Relaxed crystal structures

Hf3Ni3Zn2 (P63/mcm), relaxed in r2SCAN:
{"group": "P6_3/mcm", "cell": {"a": 7.483, "c": 5.019}, "sites": [["Hf", "6g", 0.2602, 0, 0.25], ["Ni", "6g", 0.6043, 0, 0.25], ["Zn", "4d", "1/3", "2/3", 0]]}

Hf3Pt3Zn2 (P63/mcm), relaxed in r2SCAN:
{"group": "P6_3/mcm", "cell": {"a": 7.876, "c": 5.198}, "sites": [["Hf", "6g", 0.2555, 0, 0.25], ["Pt", "6g", 0.6089, 0, 0.25], ["Zn", "4d", "1/3", "2/3", 0]]}
